Relaxed structures from a DFT study of Al substituting for Ni at the (110) twin boundary in MnP-type NiSi

They can include metastable forms and reference structures, such as a clean host or a free molecule. Learned potentials proposed many of the starting structures, and made any amorphous part.

A slab (1 Al, 71 Ni and 72 Si atoms), relaxed in r2SCAN with the first 24 atoms held:
144
Lattice="5.5689 6.1081 0 -5.5689 6.1081 0 0 0 37.12" pbc="T T F"
Si -1.821 2.359 17.306
Si -1.821 8.467 17.306
Ni 0.339 1.717 17.931
Ni -2.386 4.613 17.909
Ni 3.183 4.613 17.909
Ni 0.339 7.825 17.931
Si 1.032 3.9 18.268
Si 1.032 10.008 18.268
Si -3.737 6.305 18.835
Si 1.832 6.305 18.835
Ni -0.304 5.476 19.248
Ni -3.089 8.527 19.225
Ni 2.48 8.527 19.225
Ni -0.304 11.584 19.248
Si -0.96 3.261 19.644
Si -0.96 9.369 19.644
Si -1.754 6.962 20.218
Si 3.815 6.962 20.218
Ni -2.452 4.786 20.535
Ni 3.117 4.786 20.535
Ni 0.395 1.574 20.56
Ni 0.395 7.682 20.56
Si -4.607 5.432 21.175
Si 0.962 5.431 21.175
Si 3.892 4.952 6.263
Si -1.683 5.782 6.49
Al -1.477 8.551 6.494
Ni 0.091 0.354 6.698
Ni 0.295 6.839 6.877
Ni -2.412 3.677 6.953
Si 0.561 2.513 7.127
Si 1.066 8.902 7.175
Si 1.884 5.347 7.478
Si -3.872 5.206 7.565
Ni -0.226 4.49 7.933
Ni -3.153 7.392 7.951
Ni -0.372 10.493 8.129
Ni 2.444 7.487 8.243
Si 4.609 6.759 8.581
Si -0.932 6.748 8.705
Si -1.737 3.032 8.975
Si -1.949 9.122 9.003
Ni -2.432 5.274 9.445
Ni 0.407 2.318 9.508
Ni 3.131 5.284 9.484
Ni 0.308 8.442 9.528
Si 0.955 4.573 9.907
Si 0.958 10.659 9.979
Si -3.674 6.989 10.362
Si 1.853 6.994 10.391
Ni 5.243 6.241 10.844
Ni 2.425 3.156 10.931
Ni -0.335 6.254 10.876
Ni 2.475 9.235 10.883
Si -0.913 2.39 11.384
Si -0.969 8.515 11.408
Si -1.856 4.844 11.754
Si 3.718 4.856 11.772
Ni 0.35 4.113 12.233
Ni 0.352 10.208 12.234
Ni -2.447 7.092 12.336
Ni 3.139 7.098 12.314
Si -4.642 6.362 12.768
Si 0.94 6.374 12.784
Si 1.848 2.707 13.183
Si 1.866 8.811 13.163
Ni -0.329 1.977 13.667
Ni -3.114 4.957 13.694
Ni 2.455 4.965 13.705
Ni -0.33 8.085 13.677
Si -0.92 4.235 14.14
Si -0.922 10.344 14.142
Si -1.835 6.654 14.605
Si 3.736 6.661 14.601
Ni -5.214 5.936 15.039
Ni 0.353 5.937 15.042
Ni -2.428 2.815 15.073
Ni -2.43 8.92 15.076
Si 0.941 2.055 15.61
Si 0.949 8.164 15.611
Si -3.675 4.532 15.965
Si 1.892 4.532 15.967
Ni -0.319 3.792 16.376
Ni -0.316 9.897 16.371
Ni -3.123 6.759 16.517
Ni 2.449 6.758 16.516
Si -0.887 6.076 17.003
Si 4.686 6.074 17.002
Si 1.898 3.034 21.468
Si 1.898 9.142 21.468
Ni -0.342 3.723 21.957
Ni -0.342 9.831 21.955
Ni -3.105 6.86 22.113
Ni 2.464 6.859 22.112
Si -0.891 1.494 22.508
Si -0.891 7.602 22.507
Si -1.839 5.128 22.865
Si 3.731 5.128 22.865
Ni -2.435 2.9 23.432
Ni -5.216 5.881 23.408
Ni 0.353 5.881 23.408
Ni -2.435 9.008 23.432
Si 0.953 3.626 23.865
Si 0.953 9.734 23.864
Si -3.718 7.313 24.342
Si 1.851 7.313 24.343
Ni -0.332 1.933 24.759
Ni -3.113 5.059 24.793
Ni 2.456 5.059 24.793
Ni -0.332 8.041 24.759
Si -0.926 5.796 25.324
Si 4.643 5.796 25.325
Si -1.86 3.336 25.687
Si -1.86 9.445 25.686
Ni 0.35 4.073 26.118
Ni 0.35 10.181 26.118
Ni -2.436 7.196 26.233
Ni 3.133 7.196 26.234
Si 0.908 1.813 26.723
Si 0.908 7.921 26.723
Si -3.726 5.483 27.084
Si 1.842 5.483 27.083
Ni 2.44 3.235 27.601
Ni -0.317 6.187 27.613
Ni 5.253 6.187 27.614
Ni 2.44 9.342 27.602
Si -0.97 3.971 27.996
Si -0.97 10.079 27.995
Si -1.797 7.623 28.523
Si 3.774 7.624 28.524
Ni 0.312 2.344 28.913
Ni -2.43 5.44 28.915
Ni 3.139 5.441 28.913
Ni 0.31 8.452 28.913
Si -4.501 6.291 29.514
Si 1.067 6.291 29.513
Si 1.751 3.9 29.877
Si 1.748 10.008 29.878
Ni -0.296 4.68 30.012
Ni -0.299 10.79 30.011
Ni -3.199 7.9 30.165
Ni 2.369 7.9 30.164
Si -1.513 3.043 30.627
Si -1.508 9.147 30.625

A slab (72 Ni and 72 Si atoms), relaxed in r2SCAN with the first 24 atoms held:
144
Lattice="5.5689 6.1081 0 -5.5689 6.1081 0 0 0 37.12" pbc="T T F"
Si -1.821 2.359 17.306
Si -1.821 8.467 17.306
Ni 0.339 1.717 17.931
Ni -2.386 4.613 17.909
Ni 3.183 4.613 17.909
Ni 0.339 7.825 17.931
Si 1.032 3.9 18.268
Si 1.032 10.008 18.268
Si -3.737 6.305 18.835
Si 1.832 6.305 18.835
Ni -0.304 5.476 19.248
Ni -3.089 8.527 19.225
Ni 2.48 8.527 19.225
Ni -0.304 11.584 19.248
Si -0.96 3.261 19.644
Si -0.96 9.369 19.644
Si -1.754 6.962 20.218
Si 3.815 6.962 20.218
Ni -2.452 4.786 20.535
Ni 3.117 4.786 20.535
Ni 0.395 1.574 20.56
Ni 0.395 7.682 20.56
Si -4.607 5.432 21.175
Si 0.962 5.431 21.175
Si 3.859 4.635 6.47
Si -1.723 5.974 6.507
Ni 0.002 0.267 6.708
Ni -2.424 3.734 6.917
Ni 0.375 6.718 6.915
Ni -1.25 8.5 6.903
Si 1.028 8.867 7.057
Si 0.454 2.434 7.16
Si 1.865 5.274 7.533
Si -3.869 5.209 7.578
Ni -0.259 4.458 7.971
Ni -3.247 7.361 8.034
Ni 2.456 7.483 8.19
Ni -0.3 10.504 8.217
Si 4.604 6.741 8.615
Si -0.944 6.776 8.687
Si -1.991 9.149 8.916
Si -1.775 3.027 8.961
Ni 0.385 2.332 9.522
Ni -2.418 5.273 9.47
Ni 3.134 5.264 9.501
Ni 0.321 8.442 9.516
Si 0.945 4.577 9.929
Si 0.98 10.665 10.036
Si -3.688 6.988 10.357
Si 1.867 7.005 10.361
Ni 2.431 3.147 10.918
Ni 5.236 6.243 10.867
Ni -0.335 6.275 10.871
Ni 2.482 9.239 10.899
Si -0.916 2.396 11.398
Si -0.961 8.532 11.379
Si -1.846 4.856 11.759
Si 3.71 4.853 11.776
Ni 0.354 4.119 12.241
Ni -2.442 7.107 12.327
Ni 3.136 7.102 12.32
Ni 0.35 10.213 12.267
Si -4.634 6.372 12.771
Si 0.943 6.38 12.774
Si 1.851 2.71 13.178
Si 1.864 8.812 13.171
Ni -0.328 1.979 13.674
Ni -3.112 4.965 13.699
Ni 2.451 4.968 13.707
Ni -0.33 8.087 13.666
Si -0.922 4.238 14.143
Si -0.93 10.343 14.155
Si -1.831 6.661 14.6
Si 3.735 6.662 14.602
Ni -5.215 5.936 15.038
Ni 0.354 5.939 15.039
Ni -2.429 2.814 15.075
Ni -2.432 8.92 15.075
Si 0.943 2.055 15.613
Si 0.943 8.165 15.61
Si -3.677 4.532 15.966
Si 1.89 4.534 15.968
Ni -0.319 3.792 16.376
Ni -0.319 9.9 16.379
Ni -3.121 6.758 16.515
Ni 2.447 6.761 16.516
Si -0.886 6.076 17
Si 4.684 6.075 17.002
Si 1.897 3.034 21.468
Si 1.897 9.143 21.467
Ni -0.342 3.723 21.956
Ni -0.342 9.832 21.956
Ni -3.105 6.86 22.112
Ni 2.464 6.86 22.111
Si -0.891 1.495 22.507
Si -0.892 7.603 22.506
Si -1.838 5.129 22.864
Si 3.731 5.13 22.864
Ni -2.435 2.901 23.431
Ni -5.216 5.883 23.408
Ni 0.353 5.883 23.407
Ni -2.435 9.01 23.431
Si 0.954 3.628 23.864
Si 0.954 9.736 23.863
Si -3.718 7.315 24.341
Si 1.85 7.315 24.341
Ni -0.333 1.936 24.758
Ni -3.113 5.062 24.791
Ni 2.456 5.062 24.791
Ni -0.333 8.044 24.757
Si -0.927 5.799 25.323
Si 4.642 5.799 25.323
Si -1.86 3.34 25.685
Si -1.86 9.448 25.684
Ni 0.35 4.077 26.116
Ni 0.35 10.185 26.116
Ni -2.436 7.2 26.231
Ni 3.133 7.2 26.231
Si 0.909 1.817 26.721
Si 0.909 7.926 26.721
Si -3.727 5.487 27.081
Si 1.842 5.487 27.081
Ni 2.44 3.239 27.599
Ni -0.316 6.192 27.611
Ni 5.253 6.192 27.611
Ni 2.44 9.347 27.599
Si -0.971 3.976 27.993
Si -0.97 10.084 27.993
Si -1.795 7.629 28.52
Si 3.775 7.629 28.52
Ni 0.312 2.35 28.91
Ni -2.43 5.446 28.911
Ni 3.139 5.447 28.91
Ni 0.311 8.458 28.91
Si -4.501 6.297 29.512
Si 1.068 6.297 29.511
Si 1.751 3.906 29.874
Si 1.75 10.015 29.874
Ni -0.296 4.687 30.007
Ni -0.297 10.795 30.007
Ni -3.198 7.907 30.16
Ni 2.371 7.907 30.159
Si -1.511 3.048 30.623
Si -1.51 9.155 30.623

A slab (1 Al, 71 Ni and 72 Si atoms), relaxed in r2SCAN with the first 24 atoms held:
144
Lattice="5.5689 6.1081 0 -5.5689 6.1081 0 0 0 37.12" pbc="T T F"
Si -1.821 2.359 17.306
Si -1.821 8.467 17.306
Ni 0.339 1.717 17.931
Ni -2.386 4.613 17.909
Ni 3.183 4.613 17.909
Ni 0.339 7.825 17.931
Si 1.032 3.9 18.268
Si 1.032 10.008 18.268
Si -3.737 6.305 18.835
Si 1.832 6.305 18.835
Ni -0.304 5.476 19.248
Ni -3.089 8.527 19.225
Ni 2.48 8.527 19.225
Ni -0.304 11.584 19.248
Si -0.96 3.261 19.644
Si -0.96 9.369 19.644
Si -1.754 6.962 20.218
Si 3.815 6.962 20.218
Ni -2.452 4.786 20.535
Ni 3.117 4.786 20.535
Ni 0.395 1.574 20.56
Ni 0.395 7.682 20.56
Si -4.607 5.432 21.175
Si 0.962 5.431 21.175
Si -1.678 5.716 6.491
Si 3.891 5.716 6.492
Ni 0.267 0.667 6.888
Ni -2.466 3.629 6.943
Ni 3.103 3.628 6.943
Ni 0.267 6.775 6.889
Si 0.972 2.784 7.089
Si 0.972 8.892 7.089
Si -3.854 5.22 7.543
Si 1.714 5.22 7.543
Ni -3.097 7.357 8.021
Ni 2.472 7.357 8.021
Ni -0.347 4.449 8.072
Ni -0.347 10.557 8.071
Si -0.967 6.741 8.692
Si 4.603 6.741 8.692
Si -1.86 2.97 8.978
Si -1.859 9.078 8.978
Ni 0.361 2.301 9.464
Ni -2.452 5.245 9.476
Ni 3.117 5.245 9.476
Ni 0.361 8.409 9.464
Si 0.935 4.537 9.973
Si 0.935 10.645 9.973
Si -3.681 6.994 10.336
Si 1.888 6.994 10.336
Ni 2.45 3.131 10.918
Ni -0.332 6.242 10.872
Ni 5.237 6.242 10.873
Ni 2.45 9.239 10.918
Si -0.926 2.395 11.379
Si -0.926 8.503 11.379
Si -1.857 4.845 11.763
Si 3.712 4.845 11.763
Ni 0.348 4.104 12.251
Ni -2.438 7.095 12.316
Ni 3.131 7.095 12.316
Ni 0.348 10.213 12.251
Si -4.627 6.37 12.77
Si 0.942 6.37 12.77
Si 1.856 2.697 13.176
Si 1.856 8.806 13.177
Ni -0.329 1.974 13.664
Ni -3.115 4.958 13.698
Ni 2.454 4.958 13.698
Ni -0.329 8.083 13.665
Si -0.923 4.232 14.151
Si -0.923 10.341 14.151
Si -1.835 6.658 14.597
Si 3.734 6.658 14.597
Ni -5.215 5.937 15.037
Ni 0.354 5.936 15.037
Ni -2.43 2.811 15.075
Ni -2.43 8.919 15.075
Si 0.942 2.056 15.608
Si 0.942 8.164 15.608
Si -3.677 4.533 15.966
Si 1.891 4.532 15.966
Ni -0.319 3.791 16.379
Ni -0.319 9.899 16.379
Ni -3.122 6.76 16.513
Ni 2.447 6.759 16.514
Si -0.887 6.077 17
Si 4.683 6.076 17
Si 1.896 3.037 21.464
Si 1.893 9.147 21.457
Ni -0.341 3.726 21.956
Ni -0.341 9.833 21.96
Ni -3.103 6.857 22.11
Ni 2.463 6.861 22.113
Si -0.889 1.486 22.496
Si -0.888 7.597 22.509
Si -1.839 5.132 22.877
Si 3.726 5.127 22.865
Ni -2.428 2.91 23.402
Ni -5.213 5.88 23.42
Ni 0.351 5.882 23.426
Ni -2.43 9.007 23.422
Si 0.97 3.627 23.854
Si 0.964 9.737 23.863
Si -3.7 7.306 24.346
Si 1.86 7.323 24.342
Ni -0.324 1.928 24.731
Ni -3.111 5.058 24.828
Ni 2.456 5.069 24.793
Ni -0.333 8.05 24.752
Si 4.624 5.807 25.328
Si -0.9 5.834 25.376
Si -1.802 3.35 25.616
Si -1.857 9.452 25.673
Ni 0.39 4.114 26.101
Ni 0.316 10.204 26.122
Ni -2.446 7.205 26.27
Ni 3.125 7.187 26.251
Si 0.874 1.844 26.709
Si 0.929 7.95 26.688
Si -3.835 5.574 27.07
Si 1.934 5.459 27.189
Ni 2.413 9.479 27.427
Ni 2.452 3.253 27.564
Ni -0.197 6.257 27.699
Ni 5.162 6.269 27.694
Si -1.012 4.087 27.929
Si -1.009 10.179 28.059
Si 3.687 7.846 28.402
Si -1.671 7.781 28.51
Ni -2.417 5.665 28.771
Ni 0.251 2.436 28.884
Ni 0.441 8.556 28.883
Si -4.526 6.364 29.579
Si 1.754 4.065 29.659
Si -3.511 3.993 29.777
Si 0.972 6.416 29.808
Ni -0.369 4.711 29.961
Ni -3.202 8.06 30.024
Ni -0.109 10.671 30.064
Al 3.628 5.901 30.223
Ni 2.466 7.926 30.251
Si -1.289 2.899 30.725
Si -1.555 9.25 30.762

A slab (1 Al, 71 Ni and 72 Si atoms), relaxed in r2SCAN with the first 24 atoms held:
144
Lattice="5.5689 6.1081 0 -5.5689 6.1081 0 0 0 37.12" pbc="T T F"
Si -1.821 2.359 17.306
Si -1.821 8.467 17.306
Ni 0.339 1.717 17.931
Ni -2.386 4.613 17.909
Ni 3.183 4.613 17.909
Ni 0.339 7.825 17.931
Si 1.032 3.9 18.268
Si 1.032 10.008 18.268
Si -3.737 6.305 18.835
Si 1.832 6.305 18.835
Ni -0.304 5.476 19.248
Ni -3.089 8.527 19.225
Ni 2.48 8.527 19.225
Ni -0.304 11.584 19.248
Si -0.96 3.261 19.644
Si -0.96 9.369 19.644
Si -1.754 6.962 20.218
Si 3.815 6.962 20.218
Ni -2.452 4.786 20.535
Ni 3.117 4.786 20.535
Ni 0.395 1.574 20.56
Ni 0.395 7.682 20.56
Si -4.607 5.432 21.175
Si 0.962 5.431 21.175
Si -1.571 5.524 6.368
Si 3.852 5.708 6.512
Si 0.723 2.872 6.832
Ni 0.296 0.636 6.861
Ni -2.399 3.49 6.899
Ni 0.246 6.728 6.864
Ni 3.023 3.594 6.969
Si 0.978 8.826 7.043
Si -3.831 5.074 7.363
Si 1.673 5.19 7.559
Al -3.176 7.423 7.849
Ni 2.471 7.321 8.017
Ni -0.334 10.548 7.994
Ni -0.381 4.428 8.094
Si -0.873 6.679 8.717
Si 4.618 6.728 8.667
Si -1.88 2.954 8.999
Si -1.75 9.115 8.991
Ni 0.361 2.281 9.426
Ni -2.493 5.286 9.41
Ni 3.117 5.239 9.451
Ni 0.405 8.404 9.46
Si 0.933 10.653 9.923
Si 0.929 4.514 9.982
Si 1.899 6.976 10.349
Si -3.72 6.97 10.417
Ni 2.47 3.103 10.871
Ni -0.328 6.23 10.901
Ni 5.224 6.232 10.864
Ni 2.443 9.247 10.913
Si -0.93 2.396 11.363
Si -0.908 8.487 11.384
Si -1.87 4.84 11.762
Si 3.702 4.828 11.754
Ni 0.348 4.1 12.247
Ni 0.349 10.212 12.238
Ni -2.432 7.091 12.332
Ni 3.135 7.089 12.315
Si -4.636 6.363 12.777
Si 0.953 6.365 12.785
Si 1.865 2.705 13.16
Si 1.861 8.808 13.171
Ni -0.327 1.977 13.658
Ni -3.115 4.958 13.705
Ni 2.459 4.957 13.707
Ni -0.324 8.08 13.67
Si -0.919 10.34 14.142
Si -0.922 4.233 14.15
Si -1.831 6.654 14.606
Si 3.737 6.662 14.598
Ni -5.215 5.937 15.036
Ni 0.357 5.935 15.043
Ni -2.429 2.812 15.075
Ni -2.43 8.919 15.068
Si 0.941 2.057 15.605
Si 0.945 8.164 15.611
Si -3.676 4.532 15.968
Si 1.894 4.529 15.969
Ni -0.317 3.791 16.378
Ni -0.318 9.898 16.374
Ni -3.122 6.761 16.513
Ni 2.449 6.758 16.514
Si -0.886 6.076 17.003
Si 4.684 6.075 17
Si 1.897 3.034 21.468
Si 1.897 9.142 21.468
Ni -0.342 3.724 21.956
Ni -0.342 9.832 21.956
Ni -3.105 6.86 22.111
Ni 2.463 6.86 22.112
Si -0.892 1.494 22.506
Si -0.891 7.603 22.507
Si -1.838 5.129 22.864
Si 3.731 5.129 22.864
Ni -2.435 2.901 23.431
Ni -5.216 5.882 23.407
Ni 0.353 5.882 23.408
Ni -2.436 9.009 23.432
Si 0.954 3.627 23.864
Si 0.953 9.735 23.863
Si -3.718 7.314 24.342
Si 1.85 7.314 24.341
Ni -0.332 1.935 24.758
Ni -3.113 5.061 24.791
Ni 2.456 5.061 24.792
Ni -0.333 8.043 24.758
Si -0.926 5.798 25.325
Si 4.642 5.798 25.323
Si -1.859 3.339 25.685
Si -1.861 9.446 25.686
Ni 0.35 4.075 26.117
Ni 0.349 10.183 26.115
Ni -2.436 7.197 26.233
Ni 3.133 7.198 26.231
Si 0.908 1.815 26.722
Si 0.909 7.924 26.722
Si -3.728 5.485 27.081
Si 1.843 5.486 27.083
Ni 2.439 3.236 27.601
Ni -0.316 6.19 27.613
Ni 5.252 6.189 27.612
Ni 2.44 9.345 27.599
Si -0.971 3.974 27.994
Si -0.97 10.081 27.993
Si -1.795 7.627 28.523
Si 3.772 7.624 28.52
Ni 0.309 2.346 28.912
Ni -2.43 5.445 28.91
Ni 3.139 5.44 28.915
Ni 0.312 8.455 28.91
Si -4.501 6.294 29.511
Si 1.067 6.294 29.514
Si 1.745 3.903 29.877
Si 1.752 10.011 29.876
Ni -0.3 4.686 30.009
Ni -0.295 10.791 30.006
Ni -3.2 7.904 30.161
Ni 2.37 7.903 30.162
Si -1.506 3.039 30.621
Si -1.518 9.16 30.625

A slab (1 Al, 71 Ni and 72 Si atoms), relaxed in r2SCAN with the first 24 atoms held:
144
Lattice="5.5689 6.1081 0 -5.5689 6.1081 0 0 0 37.12" pbc="T T F"
Si -1.821 2.359 17.306
Si -1.821 8.467 17.306
Ni 0.339 1.717 17.931
Ni -2.386 4.613 17.909
Ni 3.183 4.613 17.909
Ni 0.339 7.825 17.931
Si 1.032 3.9 18.268
Si 1.032 10.008 18.268
Si -3.737 6.305 18.835
Si 1.832 6.305 18.835
Ni -0.304 5.476 19.248
Ni -3.089 8.527 19.225
Ni 2.48 8.527 19.225
Ni -0.304 11.584 19.248
Si -0.96 3.261 19.644
Si -0.96 9.369 19.644
Si -1.754 6.962 20.218
Si 3.815 6.962 20.218
Ni -2.452 4.786 20.535
Ni 3.117 4.786 20.535
Ni 0.395 1.574 20.56
Ni 0.395 7.682 20.56
Si -4.607 5.432 21.175
Si 0.962 5.431 21.175
Si -1.68 5.721 6.492
Si 3.889 5.721 6.492
Ni 0.265 0.672 6.89
Ni -2.468 3.633 6.944
Ni 3.101 3.633 6.944
Ni 0.265 6.78 6.89
Si 0.971 2.789 7.09
Si 0.97 8.897 7.09
Si -3.857 5.224 7.543
Si 1.713 5.224 7.543
Ni -3.099 7.361 8.022
Ni 2.47 7.361 8.022
Ni -0.349 4.454 8.072
Ni -0.349 10.562 8.073
Si -0.968 6.745 8.693
Si 4.6 6.745 8.693
Si -1.861 2.974 8.979
Si -1.861 9.082 8.979
Ni 0.359 2.305 9.464
Ni -2.453 5.249 9.477
Ni 3.115 5.249 9.477
Ni 0.359 8.413 9.464
Si 0.933 4.54 9.974
Si 0.934 10.648 9.974
Si -3.682 6.998 10.337
Si 1.887 6.998 10.337
Ni 2.448 3.134 10.919
Ni -0.334 6.246 10.874
Ni 5.235 6.245 10.873
Ni 2.448 9.242 10.919
Si -0.927 2.398 11.38
Si -0.928 8.507 11.38
Si -1.858 4.848 11.764
Si 3.711 4.848 11.764
Ni 0.347 4.108 12.251
Ni -2.439 7.098 12.317
Ni 3.13 7.098 12.317
Ni 0.347 10.216 12.252
Si -4.628 6.373 12.771
Si 0.941 6.373 12.771
Si 1.855 2.701 13.177
Si 1.855 8.808 13.177
Ni -0.33 1.977 13.666
Ni -3.117 4.961 13.699
Ni 2.453 4.961 13.699
Ni -0.33 8.085 13.665
Si -0.925 4.235 14.151
Si -0.924 10.343 14.152
Si -1.835 6.659 14.597
Si 3.734 6.66 14.597
Ni -5.216 5.938 15.037
Ni 0.353 5.938 15.038
Ni -2.431 2.813 15.075
Ni -2.431 8.921 15.075
Si 0.942 2.057 15.608
Si 0.941 8.165 15.608
Si -3.678 4.534 15.966
Si 1.891 4.533 15.966
Ni -0.319 3.791 16.379
Ni -0.32 9.9 16.38
Ni -3.122 6.76 16.514
Ni 2.447 6.76 16.512
Si -0.887 6.077 17
Si 4.683 6.076 17
Si 1.903 3.031 21.472
Si 1.891 9.146 21.459
Ni -0.336 3.721 21.951
Ni -0.346 9.835 21.951
Ni -3.105 6.86 22.125
Ni 2.464 6.858 22.102
Si -0.883 1.49 22.511
Si -0.896 7.609 22.51
Si -1.834 5.126 22.853
Si 3.73 5.131 22.865
Ni -2.432 2.9 23.409
Ni -5.209 5.886 23.419
Ni 0.346 5.88 23.404
Ni -2.434 9.014 23.447
Si 0.954 9.728 23.848
Si 0.964 3.627 23.856
Si 1.823 7.329 24.317
Si -3.698 7.317 24.372
Ni -0.308 1.932 24.769
Ni -3.105 5.067 24.776
Ni 2.453 5.071 24.794
Ni -0.351 8.045 24.768
Si -0.914 5.81 25.34
Si 4.624 5.81 25.312
Si -1.835 3.352 25.629
Si -1.882 9.451 25.727
Ni 0.384 4.089 26.101
Ni 0.337 10.199 26.071
Ni 3.103 7.206 26.178
Ni -2.414 7.203 26.282
Si 0.859 7.93 26.747
Si 0.933 1.836 26.783
Si -3.756 5.493 27.04
Si 1.877 5.482 27.123
Ni 2.412 9.363 27.494
Ni 5.245 6.2 27.596
Ni 2.478 3.222 27.729
Ni -0.288 6.191 27.654
Si -0.918 3.903 27.963
Si -0.862 10.089 28.007
Si 3.664 7.662 28.346
Si -1.893 7.509 28.667
Ni -2.375 5.34 28.772
Ni 0.204 2.237 28.986
Ni 3.195 5.4 29.011
Ni 0.321 8.421 29.039
Si 1.032 6.207 29.581
Al -4.18 6.418 29.629
Si 1.638 3.725 29.926
Si 1.955 9.874 29.863
Ni -0.362 4.584 30.045
Ni -0.154 10.749 30.078
Ni 2.509 7.691 30.218
Si -1.721 9.233 30.324
Si 4.614 6.701 30.482
Si -1.405 2.918 31.003

A slab (72 Ni and 72 Si atoms), relaxed in r2SCAN with the first 24 atoms held:
144
Lattice="5.5689 6.1081 0 -5.5689 6.1081 0 0 0 37.12" pbc="T T F"
Si -1.821 2.359 17.306
Si -1.821 8.467 17.306
Ni 0.339 1.717 17.931
Ni -2.386 4.613 17.909
Ni 3.183 4.613 17.909
Ni 0.339 7.825 17.931
Si 1.032 3.9 18.268
Si 1.032 10.008 18.268
Si -3.737 6.305 18.835
Si 1.832 6.305 18.835
Ni -0.304 5.476 19.248
Ni -3.089 8.527 19.225
Ni 2.48 8.527 19.225
Ni -0.304 11.584 19.248
Si -0.96 3.261 19.644
Si -0.96 9.369 19.644
Si -1.754 6.962 20.218
Si 3.815 6.962 20.218
Ni -2.452 4.786 20.535
Ni 3.117 4.786 20.535
Ni 0.395 1.574 20.56
Ni 0.395 7.682 20.56
Si -4.607 5.432 21.175
Si 0.962 5.431 21.175
Si -1.677 5.715 6.49
Si 3.891 5.715 6.49
Ni 0.268 0.665 6.888
Ni -2.465 3.627 6.942
Ni 3.104 3.627 6.942
Ni 0.268 6.773 6.888
Si 0.973 2.782 7.088
Si 0.973 8.891 7.088
Si -3.853 5.218 7.542
Si 1.715 5.218 7.542
Ni -3.096 7.355 8.02
Ni 2.473 7.355 8.019
Ni -0.346 4.447 8.07
Ni -0.346 10.556 8.071
Si -0.966 6.739 8.691
Si 4.604 6.739 8.691
Si -1.859 2.968 8.977
Si -1.859 9.076 8.977
Ni 0.362 2.3 9.463
Ni -2.451 5.243 9.475
Ni 3.118 5.243 9.475
Ni 0.362 8.408 9.463
Si 0.936 4.535 9.973
Si 0.936 10.643 9.973
Si -3.68 6.992 10.335
Si 1.889 6.992 10.335
Ni 2.451 3.129 10.917
Ni -0.331 6.24 10.872
Ni 5.238 6.24 10.872
Ni 2.451 9.237 10.917
Si -0.925 2.394 11.378
Si -0.925 8.502 11.378
Si -1.857 4.843 11.763
Si 3.713 4.843 11.763
Ni 0.349 10.211 12.25
Ni 0.349 4.103 12.25
Ni -2.437 7.094 12.316
Ni 3.132 7.094 12.316
Si -4.626 6.369 12.77
Si 0.943 6.369 12.77
Si 1.857 2.697 13.176
Si 1.857 8.805 13.176
Ni -0.328 1.974 13.664
Ni -3.115 4.958 13.698
Ni 2.454 4.958 13.698
Ni -0.328 8.082 13.664
Si -0.923 4.232 14.151
Si -0.922 10.34 14.15
Si -1.834 6.657 14.596
Si 3.735 6.657 14.596
Ni -5.215 5.937 15.037
Ni 0.354 5.936 15.037
Ni -2.43 2.811 15.075
Ni -2.43 8.919 15.074
Si 0.943 2.056 15.608
Si 0.942 8.164 15.607
Si -3.677 4.532 15.966
Si 1.892 4.532 15.965
Ni -0.319 3.791 16.38
Ni -0.319 9.899 16.379
Ni -3.121 6.759 16.513
Ni 2.448 6.759 16.513
Si -0.886 6.076 17
Si 4.683 6.076 16.999
Si 1.9 3.035 21.469
Si 1.892 9.146 21.465
Ni -0.344 3.728 21.959
Ni -0.34 9.833 21.96
Ni -3.105 6.864 22.11
Ni 2.463 6.857 22.104
Si -0.886 1.49 22.501
Si -0.896 7.604 22.507
Si -1.852 5.131 22.882
Si 3.737 5.134 22.863
Ni -2.429 2.904 23.412
Ni -5.202 5.888 23.416
Ni 0.339 5.878 23.408
Ni -2.427 9.017 23.438
Si 0.978 3.629 23.843
Si 0.964 9.746 23.869
Si 1.812 7.335 24.312
Si -3.687 7.309 24.352
Ni -0.306 1.938 24.735
Ni -3.105 5.065 24.838
Ni 2.458 5.08 24.786
Ni -0.352 8.062 24.759
Si 4.631 5.812 25.305
Si -0.919 5.825 25.351
Si -1.82 3.349 25.631
Si -1.876 9.46 25.72
Ni 0.397 4.097 26.076
Ni 0.355 10.217 26.108
Ni 3.095 7.212 26.163
Ni -2.429 7.207 26.268
Si 0.941 1.826 26.724
Si 0.841 7.944 26.749
Si 1.857 5.503 27.108
Si -3.764 5.529 27.232
Ni 5.216 6.212 27.537
Ni 2.429 9.356 27.476
Ni 2.47 3.222 27.706
Ni -0.336 6.223 27.666
Si -0.855 3.908 27.946
Si -0.9 10.086 27.989
Si 3.693 7.69 28.325
Si -2.13 7.374 28.683
Ni 0.292 2.259 28.901
Ni -2.312 5.174 28.89
Ni 3.201 5.445 28.974
Ni 0.275 8.404 29.039
Si 1.053 6.234 29.537
Ni -4.207 6.283 29.54
Si 1.692 3.801 29.894
Si 1.856 9.899 29.917
Ni -0.293 4.59 30.063
Ni -0.234 10.679 30.065
Ni 2.532 7.716 30.195
Si 4.814 6.731 30.326
Si -1.732 9.124 30.262
Si -1.389 2.915 30.881
